Relaxed point defects in Mg3V2O8 (Cmce)

Each is one defect in a periodic cell, named by the atoms that it adds and removes. Nearby atoms may have rearranged, and its site needn't be the most stable one. Unless it was free, the lattice is the bulk crystal's, which may come from another functional.

Li in place of one Mg atom (LiMg47O128V32, charge -1), relaxed in r2SCAN:
208
Lattice="0 11.4376 8.2917 0 11.4376 -8.2917 -12.063 0 8.2917" pbc="T T T"
O -3.029 11.48 -6.176
O 0 8.577 -6.026
V 0 10.058 -5.143
Mg -3.008 11.438 -4.156
O -1.386 12.791 -4.151
Mg 0 5.719 -4.146
O -1.393 10.096 -4.145
V 0 12.818 -3.163
O -3.017 8.567 -2.263
O 0 14.287 -2.267
O 0 5.689 -2.111
Mg -4.523 9.891 -2.076
Mg -1.505 9.893 -2.086
O -3.015 11.41 -2.113
Mg -4.518 15.61 -2.075
Mg -1.504 15.612 -2.072
O 0 17.13 -2.111
O -3.017 5.688 -2.036
O -6.021 11.406 -2.04
O 0 11.41 -2.036
O -3.014 17.126 -2.034
O -6.031 8.563 -1.885
O 0 8.565 -1.879
O -3.012 14.287 -1.877
O 0 20.015 -1.869
V -6.029 7.095 -0.994
V 0 7.094 -0.993
V -9.018 12.82 -1
V -3.012 12.814 -0.992
V 0 18.543 -0.992
O -1.387 4.379 0.001
Mg -3.013 5.714 -0.001
O -7.414 7.058 -0.003
O -4.641 7.062 -0.003
O -1.389 7.063 -0.003
O -10.368 10.073 0.014
O -7.62 10.084 0.002
O -4.397 10.095 0
O -1.627 10.094 -0.004
Mg -6.031 11.438 0
Mg 0 11.437 0
O -10.374 12.802 -0.016
O -7.624 12.789 -0.003
O -4.398 12.781 0
O -1.628 12.781 0.004
O -7.414 15.817 0.003
O -4.641 15.812 0.003
O -1.388 15.812 0.003
Mg -3.013 17.161 0
O -1.388 18.497 -0.002
V 0 4.332 0.992
V -9.014 10.054 1
V -3.011 10.06 0.992
V -6.028 15.78 0.994
V 0 15.781 0.993
O 0 2.859 1.868
O -9.031 8.578 1.895
O -3.012 8.588 1.877
O -6.032 14.311 1.884
O 0 14.31 1.879
O -3.032 20.015 1.897
Mg -1.495 1.495 2.026
O -3.014 5.748 2.034
O -6.021 11.469 2.04
O 0 11.465 2.036
Mg -10.567 12.935 2.028
O -3.017 17.187 2.036
Mg -4.516 1.545 2.063
O 0 5.744 2.111
O -6.03 5.752 2.111
Mg -10.553 7.281 2.072
Mg -7.536 7.268 2.075
Mg -4.518 7.265 2.075
Mg -1.504 7.263 2.072
O -12.061 11.447 2.064
O -9.033 11.479 2.114
O -3.014 11.465 2.112
Mg -7.547 12.982 2.064
Mg -4.524 12.983 2.076
Mg -1.505 12.982 2.085
O -6.032 17.19 2.111
O 0 17.186 2.111
Mg -4.527 18.706 2.076
Mg -1.51 18.718 2.072
O -3.001 2.869 2.268
O -6.023 8.587 2.269
O 0 8.587 2.267
O -9.061 14.307 2.268
O -3.017 14.308 2.263
O -6.04 20.025 2.269
V -9.045 4.342 3.151
V -3.009 4.337 3.152
V -6.027 10.06 3.155
V 0 10.057 3.163
V -9.053 15.775 3.152
V -3.019 15.779 3.151
V -6.036 21.498 3.155
O -7.416 1.343 4.147
O -4.643 1.347 4.145
O -10.431 4.379 4.141
O -7.655 4.377 4.14
O -4.4 4.372 4.142
O -1.624 4.377 4.147
Mg -6.026 5.719 4.146
Mg 0 5.719 4.146
O -4.4 7.065 4.15
O -1.625 7.061 4.144
O -10.669 10.096 4.147
O -7.415 10.094 4.145
O -4.642 10.091 4.147
Mg -9.055 11.438 4.136
O -10.676 12.792 4.141
O -7.42 12.784 4.145
O -4.647 12.78 4.146
O -1.393 12.779 4.144
O -10.438 15.814 4.147
O -7.663 15.81 4.142
O -4.409 15.814 4.14
O -1.632 15.816 4.14
Mg -6.037 17.156 4.146
O -10.438 18.498 4.145
O -7.663 18.502 4.15
O -7.42 21.529 4.147
O -4.648 21.532 4.145
O -10.431 7.058 4.151
O -7.655 7.061 4.152
O -1.385 10.084 4.152
Mg -3.008 11.436 4.156
O -4.409 18.498 4.152
O -1.632 18.496 4.151
V -6.028 1.377 5.137
V -9.044 7.096 5.14
V -3.009 7.101 5.139
V -6.035 12.815 5.137
V 0.001 12.817 5.142
V -9.053 18.538 5.139
V -3.018 18.533 5.14
O -6.023 2.85 6.023
O -9.046 8.566 6.029
O -3.001 8.568 6.023
O -6.04 14.288 6.023
O 0.001 14.298 6.026
O -9.061 20.006 6.024
Mg -10.553 4.158 6.22
Mg -7.536 4.169 6.216
O -6.031 5.685 6.181
Mg -10.558 9.892 6.206
Mg -7.539 9.891 6.216
Mg -4.516 9.893 6.229
O -9.048 11.41 6.18
O -3.029 11.395 6.177
Mg -10.559 15.612 6.22
Mg -7.544 15.61 6.217
Mg -4.527 15.607 6.216
Mg -1.51 15.594 6.22
O -6.033 17.122 6.181
Mg -7.546 21.33 6.228
O -9.046 5.688 6.256
Mg -1.495 9.942 6.268
O -6.041 11.406 6.251
O -9.048 17.126 6.258
Mg -10.567 21.376 6.263
O -9.032 2.859 6.397
O -6.031 8.563 6.407
O -9.051 14.287 6.415
O -3.032 14.297 6.396
V -6.035 7.095 7.297
V -9.052 12.814 7.3
V -3.049 12.821 7.292
Li -12.038 0.015 8.286
O -10.674 4.378 8.293
Mg -9.05 5.714 8.291
O -10.675 7.063 8.289
O -7.422 7.062 8.289
O -4.649 7.057 8.289
O -10.435 10.094 8.288
O -7.665 10.094 8.292
O -4.442 10.085 8.295
O -1.694 10.07 8.309
Mg -6.032 11.438 8.292
O -10.436 12.781 8.295
O -7.666 12.78 8.292
O -4.443 12.791 8.29
O -1.694 12.804 8.276
O -10.674 15.812 8.295
O -7.422 15.813 8.295
O -4.649 15.817 8.295
Mg -9.05 17.161 8.292
O -10.675 18.497 8.29
V -9.051 10.061 9.284
V -3.048 10.054 9.293
V -6.034 15.78 9.286
O -9.051 8.588 10.169
O -6.031 14.312 10.177
O -9.049 5.749 10.326
O -6.042 11.469 10.332
O -9.046 17.187 10.327
Mg -10.559 7.263 10.364
Mg -7.544 7.265 10.366
O -9.048 11.465 10.404
Mg -10.558 12.982 10.376
Mg -7.539 12.984 10.368
O -9.046 14.309 10.555
O -10.675 10.083 12.443
Mg -9.055 11.437 12.448
O -10.669 12.779 12.435
O -12.062 11.429 14.519
O -9.034 11.396 14.468

Li in place of one Mg atom (LiMg47O128V32, charge +1), loosely relaxed in r2SCAN:
208
Lattice="0 11.4376 8.2917 0 11.4376 -8.2917 -12.063 0 8.2917" pbc="T T T"
Mg -3.008 11.433 -4.154
O -1.39 10.085 -4.138
O -1.38 12.788 -4.145
V -0.012 12.818 -3.135
O -3.016 8.559 -2.262
O -0.017 14.292 -2.255
O -0.018 5.683 -2.113
Mg -4.51 9.881 -2.084
Mg -1.511 9.883 -2.072
O -3.018 11.408 -2.112
Mg -4.53 15.607 -2.082
Mg -1.52 15.621 -2.074
O -3.026 5.687 -2.035
O -6.037 11.392 -2.039
O -0.011 11.404 -2.032
O -3.023 17.128 -2.036
O -6.021 8.555 -1.883
O -0.005 8.558 -1.881
O -3.022 14.286 -1.885
V -8.945 12.728 -1.078
V -0.014 7.09 -0.994
V -3.013 12.818 -0.998
O -1.38 4.373 -0.001
Mg -3.023 5.714 -0.002
O -7.44 7.085 -0.004
O -4.665 7.058 0.003
O -1.4 7.058 -0.002
O -7.625 10.116 0.038
O -4.397 10.083 -0.008
O -1.626 10.092 0.005
O -10.386 10.695 -0.006
Mg -5.943 11.436 -0.004
Mg -0.002 11.438 -0.002
O -10.391 12.184 0.003
O -7.631 12.754 -0.044
O -4.398 12.792 0.002
O -1.627 12.784 -0.009
O -7.44 15.792 -0.002
O -4.664 15.82 -0.008
O -1.399 15.818 -0.002
Mg -3.022 17.164 -0.002
O -1.38 18.503 -0.002
V -3.012 10.059 0.993
V -6.044 15.791 0.985
V -0.013 15.786 0.99
V -8.94 10.147 1.071
O -9.084 8.647 1.814
O -3.02 8.591 1.881
O -6.023 14.321 1.877
O -0.005 14.317 1.877
O -3.039 20.024 1.899
Mg -1.529 1.518 2.039
O -3.024 5.749 2.033
O -6.036 11.484 2.032
O -0.012 11.471 2.026
O -3.025 17.19 2.032
O -3.034 0.04 2.114
Mg -4.525 1.552 2.056
O 0.001 5.728 2.103
O -6.041 5.758 2.109
Mg -10.591 7.238 2.084
Mg -7.534 7.245 2.062
Mg -4.53 7.271 2.078
Mg -1.52 7.255 2.071
O -12.06 11.453 2.085
O -3.018 11.468 2.108
Mg -7.499 13.038 2.144
Mg -4.511 12.996 2.079
Mg -1.512 12.993 2.068
O -6.052 17.19 2.107
O -0.017 17.192 2.11
Mg -4.529 18.702 2.076
Mg -1.521 18.726 2.076
O -12.048 8.596 2.239
O -0.018 8.585 2.248
O -8.94 11.484 2.178
Mg -10.631 12.945 2.185
O -9.092 14.267 2.23
O -3.016 2.876 2.267
O -6.056 8.605 2.257
O -3.017 14.317 2.257
O -6.038 20.024 2.258
V -0.012 10.058 3.129
V -9.072 15.756 3.132
V -3.021 4.341 3.154
V -9.055 4.352 3.15
V -12.06 10.056 3.163
V -6.027 10.071 3.159
V -3.026 15.784 3.15
O -7.421 1.34 4.143
O -4.642 1.351 4.146
O -10.442 4.376 4.141
O -4.413 4.372 4.142
O -1.631 4.377 4.144
Mg -6.034 5.72 4.144
Mg -0.015 5.721 4.145
O -10.444 7.062 4.146
O -7.677 7.067 4.133
O -4.412 7.068 4.145
O -1.63 7.064 4.145
O -10.649 10.104 4.139
O -7.419 10.099 4.145
O -4.643 10.089 4.144
O -1.38 10.088 4.14
O -4.656 12.78 4.147
O -1.391 12.792 4.134
O -10.446 15.808 4.134
O -7.686 15.801 4.121
O -4.419 15.815 4.135
O -1.64 15.812 4.143
Mg -6.044 17.157 4.143
Mg -0.025 17.156 4.145
O -1.639 18.502 4.145
O -4.653 21.536 4.139
O -7.675 4.372 4.154
Mg -3.01 11.443 4.15
Mg -9.039 11.459 4.226
O -10.658 12.786 4.195
O -7.431 12.795 4.172
O -10.446 18.508 4.153
O -7.686 18.513 4.164
O -4.418 18.499 4.152
V -6.028 1.37 5.127
V -9.056 7.087 5.137
V -3.02 7.099 5.135
V 0.001 12.82 5.123
V -3.025 18.53 5.137
V -6.031 12.818 5.152
V -9.071 18.558 5.154
O -6.056 2.835 6.03
O -9.052 8.554 6.024
O -3.015 8.564 6.022
O -6.038 14.292 6.03
O -9.091 20.048 6.056
Mg -7.499 21.278 6.144
Mg -10.591 4.199 6.206
Mg -7.534 4.196 6.225
O -6.041 5.682 6.178
Mg -10.564 9.882 6.215
Mg -7.54 9.878 6.227
Mg -4.524 9.889 6.231
Mg -1.527 9.922 6.245
O -9.048 11.396 6.215
O -3.035 11.4 6.173
Mg -10.569 15.61 6.222
Mg -7.552 15.606 6.216
Mg -4.53 15.614 6.211
Mg -1.522 15.587 6.213
O -12.061 17.149 6.186
O -9.062 17.139 6.246
O -6.052 17.125 6.179
O -9.057 5.665 6.252
O -6.043 11.405 6.252
O -6.036 8.558 6.401
O -9.059 14.292 6.41
O -3.041 14.292 6.389
O -9.087 2.792 6.474
O -12.059 20.048 6.456
V -6.037 7.094 7.297
V -9.057 12.824 7.307
V -3.063 12.823 7.286
V -6.044 18.524 7.301
V -12.058 18.552 7.308
O -10.665 4.336 8.278
Mg -9.056 5.715 8.29
O -10.687 7.04 8.287
O -7.427 7.05 8.286
O -4.653 7.06 8.289
O -10.445 10.086 8.286
O -7.664 10.083 8.289
O -4.454 10.086 8.298
O -1.71 10.061 8.29
Mg -6.045 11.439 8.289
Li -0.328 11.439 8.285
O -10.446 12.792 8.293
O -7.666 12.793 8.288
O -4.454 12.792 8.28
O -1.709 12.816 8.286
O -10.686 15.836 8.293
O -7.427 15.828 8.292
O -4.654 15.818 8.29
Mg -9.057 17.162 8.289
O -10.665 18.541 8.303
V -12.059 4.325 9.273
V -9.055 10.052 9.27
V -3.062 10.055 9.292
V -6.037 15.784 9.282
O -12.061 2.828 10.125
O -9.059 8.585 10.168
O -6.036 14.32 10.178
O -9.062 5.738 10.332
O -6.043 11.474 10.327
O -9.058 17.212 10.327
Mg -10.569 7.267 10.357
Mg -7.551 7.271 10.363
O -9.047 11.48 10.363
Mg -10.564 12.994 10.363
Mg -7.54 13 10.351
O -9.052 14.322 10.556
V -6.03 10.06 11.426
O -10.657 10.088 12.382
O -7.429 10.083 12.407
Mg -9.038 11.412 12.351
O -10.654 12.772 12.437
O -12.048 14.279 14.34
Mg -10.63 9.929 14.39
O -8.943 11.392 14.398
O -12.061 11.42 14.492

W in place of one V atom (Mg48O128V31W, charge +1), loosely relaxed in r2SCAN:
208
Lattice="0 11.4376 8.2917 0 11.4376 -8.2917 -12.063 0 8.2917" pbc="T T T"
O -3.013 11.472 -6.187
O 0 11.483 -6.243
O 0.001 8.591 -6.011
V 0 10.064 -5.145
Mg -3.073 11.394 -4.167
O -1.439 12.826 -4.177
Mg 0.001 5.715 -4.141
O -1.37 10.148 -4.126
O -3.039 8.551 -2.264
O 0.001 5.68 -2.105
Mg -1.543 9.828 -2.053
Mg -4.537 9.878 -2.071
O -2.989 11.404 -2.124
Mg -4.522 15.602 -2.065
Mg -1.536 15.69 -2.054
O 0.001 17.135 -2.108
O -3.014 5.676 -2.036
O -6.026 11.401 -2.037
O -3.028 17.132 -2.027
O -6.037 8.558 -1.88
O 0.001 8.565 -1.884
O -2.982 14.281 -1.884
O 0.001 20.008 -1.873
V -6.03 7.089 -0.99
V 0 7.087 -0.993
V -9.042 12.809 -1.007
V -3.011 12.809 -0.992
V 0.001 18.543 -0.981
O -1.383 4.365 0.007
Mg -3.017 5.709 0.001
O -7.414 7.063 0.006
O -4.64 7.056 -0.002
O -1.386 7.055 -0.003
O -10.437 10.09 0.006
O -7.659 10.087 -0.001
O -4.398 10.097 -0.002
O -1.623 10.079 0
Mg -6.034 11.434 -0.001
O -10.443 12.774 -0.03
O -7.662 12.776 -0.005
O -4.397 12.781 -0.006
O -1.609 12.762 -0.02
O -7.417 15.805 0.003
O -4.639 15.806 0.003
O -1.388 15.823 0.006
Mg -3.027 17.166 0.012
O -1.388 18.507 0.006
V -9.045 10.056 0.989
V -3.016 10.056 0.993
V -6.029 15.775 0.994
O 0.001 2.857 1.893
O -9.047 8.594 1.891
O -3.019 8.588 1.88
O -6.027 14.306 1.882
O -3.014 20.032 1.89
Mg -1.535 1.559 1.992
O -3.009 5.744 2.042
O -6.029 11.466 2.034
Mg -10.527 12.996 1.992
O -3.019 17.189 2.042
Mg -4.53 1.551 2.068
O -6.027 5.745 2.112
O 0.001 5.746 2.109
Mg -10.548 7.258 2.081
Mg -7.534 7.265 2.076
Mg -4.524 7.258 2.07
Mg -1.509 7.266 2.073
O -9.049 11.473 2.105
O -3.011 11.467 2.103
O 0.001 11.469 2.057
Mg -7.531 12.989 2.069
Mg -4.522 12.985 2.076
Mg -1.506 12.989 2.076
O -6.034 17.182 2.112
Mg -4.528 18.703 2.076
Mg -1.513 18.696 2.08
O -3.018 2.877 2.264
O -6.025 8.589 2.259
O 0.001 8.587 2.265
O -9.044 14.314 2.263
O -3.014 14.307 2.259
O -6.037 20.027 2.258
V -6.022 10.055 3.149
V -9.044 4.337 3.153
V -3.005 4.341 3.161
V 0.001 10.05 3.165
V -9.057 15.779 3.16
V -3.018 15.775 3.153
O -7.418 1.339 4.15
O -4.64 1.337 4.143
O -10.432 4.375 4.143
O -7.657 4.367 4.144
Mg -6.029 5.711 4.147
Mg 0.001 5.728 4.145
O -7.656 7.052 4.146
O -4.407 7.063 4.145
O -1.633 7.055 4.147
O -7.408 10.075 4.148
O -4.635 10.089 4.137
O -1.39 10.083 4.148
Mg -8.988 11.395 4.125
Mg -3.011 11.434 4.142
O -10.62 12.828 4.114
O -7.421 12.775 4.143
O -4.643 12.776 4.15
O -1.388 12.779 4.148
O -4.405 15.804 4.144
O -1.63 15.813 4.142
Mg -6.033 17.148 4.147
O -10.428 18.493 4.148
O -7.655 18.5 4.145
O -4.405 18.49 4.146
O -7.426 21.527 4.137
O -4.654 21.513 4.147
O -4.389 4.372 4.151
O -1.612 4.358 4.16
O -10.434 7.069 4.154
O -10.693 10.15 4.166
O -10.449 15.795 4.159
O -7.673 15.81 4.151
O -1.627 18.506 4.154
V -6.029 1.371 5.137
V -9.04 7.08 5.138
V -3.022 7.1 5.137
W -12.061 12.819 5.14
V -6.032 12.809 5.136
V -9.039 18.537 5.137
V -3.021 18.517 5.137
O -6.023 2.839 6.027
O -9.022 8.551 6.028
O -3.015 8.566 6.026
O -6.037 14.277 6.027
O 0.001 14.28 6.026
O -9.046 20.003 6.026
O -12.061 14.338 6.069
Mg -10.553 4.161 6.216
Mg -7.533 4.165 6.22
O -6.031 5.681 6.183
Mg -10.518 9.828 6.239
Mg -7.524 9.879 6.222
Mg -4.524 9.884 6.213
Mg -1.509 9.889 6.219
O -9.071 11.405 6.168
O -3.021 11.399 6.176
O 0.001 11.398 6.248
Mg -7.538 15.602 6.226
Mg -4.528 15.603 6.22
Mg -1.509 15.598 6.216
Mg -10.524 15.691 6.238
O -6.031 17.119 6.183
Mg -10.552 21.327 6.219
Mg -7.537 21.322 6.213
O -9.046 5.676 6.256
O -12.061 11.394 6.292
O -6.035 11.401 6.255
O -9.033 17.132 6.265
O -9.04 2.841 6.402
O -6.024 8.558 6.411
O -9.079 14.281 6.407
O -3.022 14.278 6.402
V -6.032 7.089 7.301
V -9.05 12.81 7.3
V -3.022 12.809 7.285
O -10.676 4.365 8.299
Mg -9.044 5.71 8.293
O -10.676 7.055 8.289
O -7.423 7.057 8.289
O -4.648 7.062 8.298
O -10.436 10.08 8.292
O -7.661 10.097 8.291
O -4.402 10.088 8.29
O -1.624 10.09 8.298
Mg -6.028 11.435 8.291
Mg 0.001 11.428 8.277
O -10.453 12.762 8.272
O -7.666 12.782 8.287
O -4.401 12.777 8.286
O -1.621 12.774 8.262
O -10.672 15.823 8.298
O -7.42 15.807 8.295
O -4.643 15.805 8.295
Mg -9.035 17.166 8.304
O -10.673 18.507 8.298
Mg -12.061 11.376 8.359
V -12.061 4.335 9.291
V -9.044 10.056 9.286
V -3.017 10.056 9.281
V -12.061 15.786 9.289
V -6.031 15.776 9.285
O -9.041 8.588 10.173
O -12.062 14.311 10.165
O -6.034 14.306 10.174
O -9.052 5.744 10.333
O -6.034 11.466 10.326
O -9.043 17.188 10.334
Mg -10.553 7.266 10.365
Mg -7.537 7.258 10.362
O -9.049 11.467 10.396
Mg -10.555 12.988 10.368
Mg -7.54 12.986 10.369
O -12.062 17.191 10.408
O -9.048 14.307 10.55
V -6.04 10.055 11.44
O -10.671 10.083 12.44
Mg -9.05 11.434 12.435
O -10.672 12.779 12.439
V -12.062 12.811 13.428
O -9.041 11.399 14.468

Rh in place of one V atom (Mg18O48RhV11, charge -2, atomic moments summing to 1.9 μB), loosely relaxed in r2SCAN:
78
Lattice="6.0315 0 -8.2917 -3.0157 -5.7188 -8.2917 -3.0157 5.7188 -8.2917" pbc="T T T"
O -0.06 0.139 -22.979
V 0.252 -1.008 -21.568
O 1.289 0.845 -21.019
O -1.201 -0.914 -20.552
Rh -0.428 1.027 -19.786
O -3.042 -0.03 -18.683
Mg 1.528 -1.621 -18.581
Mg -1.445 -1.548 -18.59
O 0.115 -0.288 -18.383
V -3 1.373 -17.571
O 1.377 -4.389 -16.631
O -1.629 -1.382 -16.558
O -1.627 1.336 -16.556
O 1.361 4.333 -16.635
Mg 2.984 5.667 -16.621
O 1.692 -1.343 -16.501
Mg 0.048 0.045 -16.522
O 1.677 1.394 -16.52
V -3.024 -1.399 -15.606
V 3.076 -1.301 -15.538
O 3.055 -2.762 -14.666
O -0.02 2.885 -14.673
Mg 1.505 -4.104 -14.576
O -0.05 -2.754 -14.478
O -2.966 -0.013 -14.507
O 0.01 0.081 -14.516
Mg -4.553 1.538 -14.538
Mg -1.505 1.535 -14.491
Mg 1.586 1.734 -14.456
O 3.043 0.149 -14.443
O -3.011 2.856 -14.315
O 3.038 3.152 -14.166
V -0.005 -1.368 -13.464
O 1.197 -4.091 -12.649
Mg -0.032 -5.632 -12.465
O -1.691 -4.366 -12.467
O 1.393 -1.294 -12.497
O -1.597 4.379 -12.456
O -1.368 -1.359 -12.429
Mg -3.026 -0.058 -12.418
Mg 3.022 -0.008 -12.432
O -1.385 1.341 -12.419
O 1.405 1.387 -12.425
O -4.438 -1.547 -12.317
V 0.012 1.385 -11.441
O 2.979 -2.991 -10.622
O 0.028 2.873 -10.574
O -2.977 -2.928 -10.466
Mg 1.541 -1.69 -10.44
Mg 4.45 -1.748 -10.417
Mg -1.501 -1.548 -10.352
O 3.003 -0.116 -10.418
O -2.959 -0.041 -10.352
Mg -1.5 4.176 -10.386
O 0.012 -0.019 -10.338
O -0.032 -2.869 -10.153
O 3.004 2.726 -10.214
O -2.977 2.821 -10.204
V 2.992 1.293 -9.308
V -3.004 1.374 -9.271
O -1.378 -4.384 -8.307
O 1.61 -1.372 -8.311
O -1.585 -1.32 -8.274
Mg 0.006 0 -8.293
O 1.6 1.32 -8.309
O -1.618 1.375 -8.271
O -1.397 4.358 -8.32
V 3.002 -1.393 -7.329
O 0.005 2.858 -6.405
O -0.005 0.023 -6.252
O 2.958 0.013 -6.248
Mg 1.508 1.561 -6.245
Mg -1.563 1.697 -6.151
V 0.02 -1.38 -5.152
O -1.366 -1.354 -4.165
O -1.418 1.339 -4.103
V -0.018 1.363 -3.131
O 0 -0.065 -2.061

Rh in place of one V atom (Mg18O48RhV11, charge -4), loosely relaxed in r2SCAN:
78
Lattice="6.0315 0 -8.2917 -3.0157 -5.7188 -8.2917 -3.0157 5.7188 -8.2917" pbc="T T T"
O -0.062 0.176 -22.977
V 0.254 -0.906 -21.49
O 1.322 0.84 -21.003
O -1.281 -0.938 -20.526
Rh -0.496 0.903 -19.856
O -3.077 -0.036 -18.671
Mg 1.539 -1.639 -18.561
Mg -1.433 -1.542 -18.583
O 0.159 -0.33 -18.357
V -2.993 1.364 -17.57
O 1.373 -4.395 -16.626
O -1.642 -1.383 -16.565
O 1.348 4.321 -16.648
Mg 2.972 5.653 -16.606
O 1.697 -1.35 -16.474
Mg 0.059 0.053 -16.524
O -1.622 1.327 -16.541
O 1.678 1.401 -16.492
V -3.036 -1.396 -15.604
V 3.086 -1.287 -15.516
O -0.038 2.882 -14.663
Mg 1.5 -4.08 -14.572
O 3.066 -2.748 -14.639
O -0.073 -2.731 -14.533
O -2.966 -0.012 -14.497
O -0.005 0.085 -14.518
Mg -4.557 1.544 -14.523
Mg -1.511 1.526 -14.48
O 3.046 0.173 -14.431
Mg 1.601 1.79 -14.432
O -3.012 2.849 -14.307
O 3.025 3.188 -14.138
V -0.015 -1.375 -13.476
O 1.12 -4.041 -12.686
Mg -0.049 -5.616 -12.465
O -1.706 -4.363 -12.475
O 1.394 -1.272 -12.52
O -1.371 -1.368 -12.417
Mg -3.012 -0.075 -12.402
Mg 3.019 -0.001 -12.427
O -1.396 1.341 -12.417
O 1.405 1.391 -12.422
O -1.598 4.382 -12.441
O -4.429 -1.548 -12.288
V 0.009 1.387 -11.431
O 2.926 -3.041 -10.661
O 0.021 2.875 -10.551
Mg 1.526 -1.727 -10.48
O -2.97 -2.929 -10.439
Mg 4.394 -1.817 -10.428
O 2.989 -0.134 -10.42
Mg -1.515 4.173 -10.381
Mg -1.501 -1.545 -10.339
O -2.942 -0.047 -10.337
O 0.01 -0.032 -10.328
O 2.999 2.705 -10.215
O -2.992 2.819 -10.209
O -0.054 -2.873 -10.15
V 2.982 1.274 -9.306
V -3.008 1.374 -9.26
O -1.369 -4.375 -8.289
O 1.593 -1.383 -8.323
O -1.579 -1.313 -8.269
Mg -0.001 0.002 -8.288
O 1.583 1.314 -8.304
O -1.615 1.385 -8.26
O -1.418 4.356 -8.32
V 2.985 -1.399 -7.334
O 0.009 2.86 -6.394
O -0.013 0.027 -6.252
O 2.937 0.01 -6.26
Mg 1.503 1.559 -6.244
Mg -1.591 1.759 -6.123
V 0.013 -1.378 -5.142
O -1.382 -1.35 -4.15
O -1.432 1.339 -4.088
V -0.023 1.362 -3.118
O -0.001 -0.065 -2.047

Rh in place of one V atom (Mg18O48RhV11, charge -3, atomic moments summing to 0.9 μB), loosely relaxed in r2SCAN:
78
Lattice="6.0315 0 -8.2917 -3.0157 -5.7188 -8.2917 -3.0157 5.7188 -8.2917" pbc="T T T"
O -0.058 0.156 -22.981
V 0.254 -0.948 -21.521
O 1.302 0.839 -21.011
O -1.255 -0.932 -20.536
Rh -0.467 0.939 -19.835
O -3.057 -0.028 -18.676
Mg -1.435 -1.552 -18.589
Mg 1.533 -1.64 -18.569
O 0.143 -0.328 -18.365
V -3 1.369 -17.568
O 1.376 -4.397 -16.634
O -1.642 -1.383 -16.559
O -1.627 1.329 -16.55
O 1.355 4.322 -16.648
Mg 2.976 5.655 -16.615
O 1.696 -1.353 -16.486
Mg 0.062 0.048 -16.526
O 1.684 1.398 -16.511
V -3.034 -1.401 -15.605
V 3.085 -1.293 -15.528
O 3.071 -2.755 -14.653
O -0.031 2.881 -14.675
Mg 1.509 -4.084 -14.583
O -0.067 -2.736 -14.514
O -2.967 -0.017 -14.503
O 0.002 0.089 -14.521
Mg -4.558 1.541 -14.528
Mg -1.508 1.528 -14.488
O 3.046 0.167 -14.437
Mg 1.596 1.765 -14.443
O -3.01 2.85 -14.316
O 3.028 3.173 -14.147
V -0.013 -1.367 -13.476
O 1.154 -4.065 -12.69
Mg -0.037 -5.622 -12.473
O -1.7 -4.367 -12.474
O 1.391 -1.283 -12.518
O -1.596 4.38 -12.453
O -1.372 -1.364 -12.426
Mg -3.022 -0.07 -12.408
Mg 3.02 -0.009 -12.434
O -1.395 1.34 -12.418
O 1.404 1.387 -12.421
O -4.429 -1.552 -12.302
V 0.008 1.382 -11.439
O 2.954 -3.032 -10.659
O 0.024 2.872 -10.565
O -2.971 -2.934 -10.454
Mg 1.54 -1.727 -10.473
Mg 4.418 -1.801 -10.43
O 2.997 -0.134 -10.425
Mg -1.503 4.174 -10.39
Mg -1.5 -1.548 -10.348
O -2.948 -0.044 -10.343
O 0.012 -0.029 -10.339
O -0.043 -2.876 -10.154
O 3 2.701 -10.22
O -2.978 2.819 -10.209
V 2.987 1.272 -9.311
V -3 1.374 -9.268
O -1.376 -4.386 -8.3
O 1.604 -1.385 -8.328
O -1.576 -1.318 -8.277
Mg 0.003 -0.004 -8.294
O 1.591 1.313 -8.311
O -1.612 1.383 -8.268
O -1.406 4.354 -8.322
V 2.994 -1.401 -7.34
O 0.005 2.857 -6.404
O -0.005 0.024 -6.255
O 2.944 0.005 -6.267
Mg 1.508 1.559 -6.251
Mg -1.584 1.732 -6.136
V 0.019 -1.38 -5.152
O -1.368 -1.351 -4.161
O -1.423 1.338 -4.095
V -0.019 1.359 -3.127
O 0.004 -0.067 -2.057
